Relaxed surfaces of Dy3Ni3Ga8 (Immm)

Miller indices refer to the conventional cell with roughly a = 4.2 Å, b = 9.6 Å, c = 12.0 Å. A slab's termination, or an adsorbate's site, needn't be the most stable one. Unless it was free, the lattice is the bulk crystal's, which may come from another functional.

A (001) slab (6 Dy, 16 Ga and 6 Ni atoms), relaxed in r2SCAN:
28
Lattice="4.1155 0 0 0 9.6217 0 0 0 25.504" pbc="T T F"
Dy 0 0 7.776
Ga 0 3.547 7.996
Ga 0 6.075 7.996
Ga 2.058 2.075 8.267
Ga 2.058 7.547 8.267
Ni 2.058 0 9.67
Ni 0 1.999 9.836
Dy 2.058 4.811 9.79
Ni 0 7.622 9.836
Ga 2.058 2.028 11.168
Ga 2.058 7.594 11.168
Ga 0 3.527 11.737
Ga 0 6.095 11.737
Dy 0 0 11.901
Dy 2.058 4.811 13.603
Ga 2.058 1.284 13.768
Ga 2.058 8.338 13.768
Ga 0 2.783 14.336
Ga 0 6.839 14.336
Dy 0 0 15.714
Ni 2.058 2.812 15.668
Ni 2.058 6.81 15.668
Ni 0 4.811 15.834
Ga 0 2.736 17.237
Ga 0 6.886 17.237
Ga 2.058 1.264 17.508
Ga 2.058 8.358 17.508
Dy 2.058 4.811 17.728

A (100) slab (15 Dy, 40 Ga and 15 Ni atoms), relaxed in r2SCAN:
70
Lattice="9.6217 0 0 0 11.8796 0 0 0 23.571" pbc="T T F"
Ga 3.334 3.938 7.449
Ga 6.288 3.938 7.449
Ga 3.334 7.941 7.449
Ga 6.288 7.941 7.449
Ga 2.742 1.315 7.525
Ga 6.879 1.315 7.525
Ga 2.742 10.565 7.525
Ga 6.879 10.565 7.525
Dy 0 0 7.713
Dy 0 3.937 7.688
Dy 0 7.943 7.688
Ni 2.091 5.94 7.882
Ni 7.531 5.94 7.882
Ni 4.811 0 8.057
Dy 4.811 5.94 9.432
Ga 1.308 1.911 9.656
Ga 8.314 1.911 9.656
Dy 4.811 2.168 9.67
Ni 0 5.94 9.691
Dy 4.811 9.712 9.67
Ga 1.308 9.969 9.656
Ga 8.314 9.969 9.656
Ni 2.845 0 9.812
Ni 6.777 0 9.812
Ga 2.047 4.482 9.769
Ga 7.575 4.482 9.769
Ga 2.047 7.397 9.769
Ga 7.575 7.397 9.769
Dy 0 0 11.786
Ni 4.811 0 11.786
Ga 2.781 1.476 11.786
Ga 6.841 1.476 11.786
Dy 0 3.757 11.786
Ga 3.548 4.083 11.786
Ga 6.073 4.083 11.786
Ni 1.922 5.94 11.786
Ni 7.699 5.94 11.786
Ga 3.548 7.796 11.786
Ga 6.073 7.796 11.786
Dy 0 8.122 11.786
Ga 2.781 10.404 11.786
Ga 6.841 10.404 11.786
Ni 2.845 0 13.759
Ni 6.777 0 13.759
Ga 2.047 4.482 13.802
Ga 7.575 4.482 13.802
Ga 2.047 7.397 13.802
Ga 7.575 7.397 13.802
Ga 1.308 1.911 13.915
Ga 8.314 1.911 13.915
Dy 4.811 2.168 13.901
Ni 0 5.94 13.88
Dy 4.811 9.712 13.901
Ga 1.308 9.969 13.915
Ga 8.314 9.969 13.915
Dy 4.811 5.94 14.139
Ni 4.811 0 15.514
Ni 2.091 5.94 15.689
Ni 7.531 5.94 15.689
Dy 0 0 15.858
Dy 0 3.937 15.883
Dy 0 7.943 15.883
Ga 2.742 1.315 16.046
Ga 6.879 1.315 16.046
Ga 2.742 10.565 16.046
Ga 6.879 10.565 16.046
Ga 3.334 3.938 16.122
Ga 6.288 3.938 16.122
Ga 3.334 7.941 16.122
Ga 6.288 7.941 16.122

A (011) slab (6 Dy, 16 Ga and 6 Ni atoms), relaxed in r2SCAN with the first 9 atoms held:
28
Lattice="4.1155 0 0 2.0578 7.6436 0 0 0 29.2544" pbc="T T F"
Ga 4.116 3.81 12.316
Dy 4.116 0.201 12.951
Ga 2.058 2.489 13.151
Ni 2.058 4.939 13.182
Ga 4.116 6.022 14.108
Ga 2.058 0.872 15.147
Dy 4.116 3.176 15.36
Ga 2.058 5.479 15.573
Ga 4.116 0.329 16.612
Ga 2.058 7.13 7.659
Dy 2.058 1.566 7.818
Ga 4.116 3.82 7.972
Ga 4.116 6.316 9.06
Ga 4.116 2.209 10.054
Ni 2.058 7.371 10.107
Dy 2.058 4.499 10.263
Ga 2.058 0.879 10.892
Ni 4.116 6.17 11.624
Ni 2.058 1.438 17.534
Ga 2.058 3.888 17.622
Dy 4.116 6.156 17.775
Ga 4.116 2.544 18.384
Ni 4.116 0.241 19.048
Ga 2.058 5.431 19.869
Dy 2.058 1.993 20.498
Ni 4.116 6.743 20.462
Ga 4.116 4.246 20.809
Ga 2.058 7.553 21.434

A (123) slab (15 Dy, 40 Ga and 15 Ni atoms), relaxed in r2SCAN:
70
Lattice="7.9158 0 0 -3.7079 12.1069 0 0 0 26.5364" pbc="T T F"
Ga 0.385 8.15 7.693
Ga 0.525 10.652 7.842
Ga -3.654 12.004 7.909
Ga 2.952 4.227 8.192
Ni 5.753 0.408 8.334
Dy -0.778 5.344 8.316
Dy 3.153 9.307 8.349
Ga -0.654 2.305 8.421
Dy 2.995 1.225 8.483
Ni 5.135 3.377 8.574
Ga -2.05 7.944 8.741
Ni 4.451 5.999 8.772
Ga 2.037 6.515 8.858
Ga -1.875 10.511 8.856
Ga 1.248 3.169 10.028
Ga 1.526 11.184 10.191
Ga 5.265 1.68 10.351
Ni -1.051 3.649 10.65
Ga 3.819 7.368 10.645
Ni -1.745 6.461 10.819
Dy 0.32 8.475 10.753
Dy 0.102 0.367 10.852
Dy 4.049 4.377 10.948
Ga 0.547 5.5 10.967
Ni -2.467 9.231 10.968
Ga -0.9 11.123 11.305
Ga 2.813 1.614 11.462
Ga 3.101 9.683 11.475
Ga 6.317 2.279 12.588
Ga 2.332 6.32 12.617
Ga 6.332 4.878 12.765
Ni -0.032 6.777 13.085
Ga -3.002 10.499 13.086
Dy 1.398 11.62 13.199
Dy 1.141 3.521 13.268
Dy 5.093 7.53 13.337
Ni -0.713 9.575 13.268
Ni 2.314 0.266 13.451
Ga 1.577 8.65 13.45
Ga 3.866 2.165 13.772
Ga -0.049 0.723 13.919
Ga 3.882 4.763 13.948
Ga -0.53 5.428 15.075
Ga 3.39 9.467 15.062
Ga -0.525 8.027 15.232
Ga 1.736 1.542 15.57
Dy 6.15 2.666 15.588
Ni 1.042 9.918 15.569
Ni 4.027 0.582 15.717
Dy 2.181 6.675 15.684
Dy -1.745 10.674 15.783
Ni 3.334 3.394 15.887
Ga 2.672 11.782 15.892
Ga 4.934 5.362 16.185
Ga 4.964 7.965 16.345
Ga 1.035 3.874 16.508
Ga 0.246 0.528 17.679
Ga 0.449 8.638 17.68
Ni 5.747 1.043 17.765
Ga 0.625 11.205 17.796
Ni 5.064 3.665 17.963
Ga 2.937 4.737 18.116
Dy -0.712 5.817 18.053
Dy 3.061 1.698 18.221
Ni 4.445 6.635 18.203
Dy 3.338 9.842 18.187
Ga -0.67 2.816 18.344
Ga 2.229 7.146 18.627
Ga -1.951 8.497 18.695
Ga -1.81 10.999 18.843
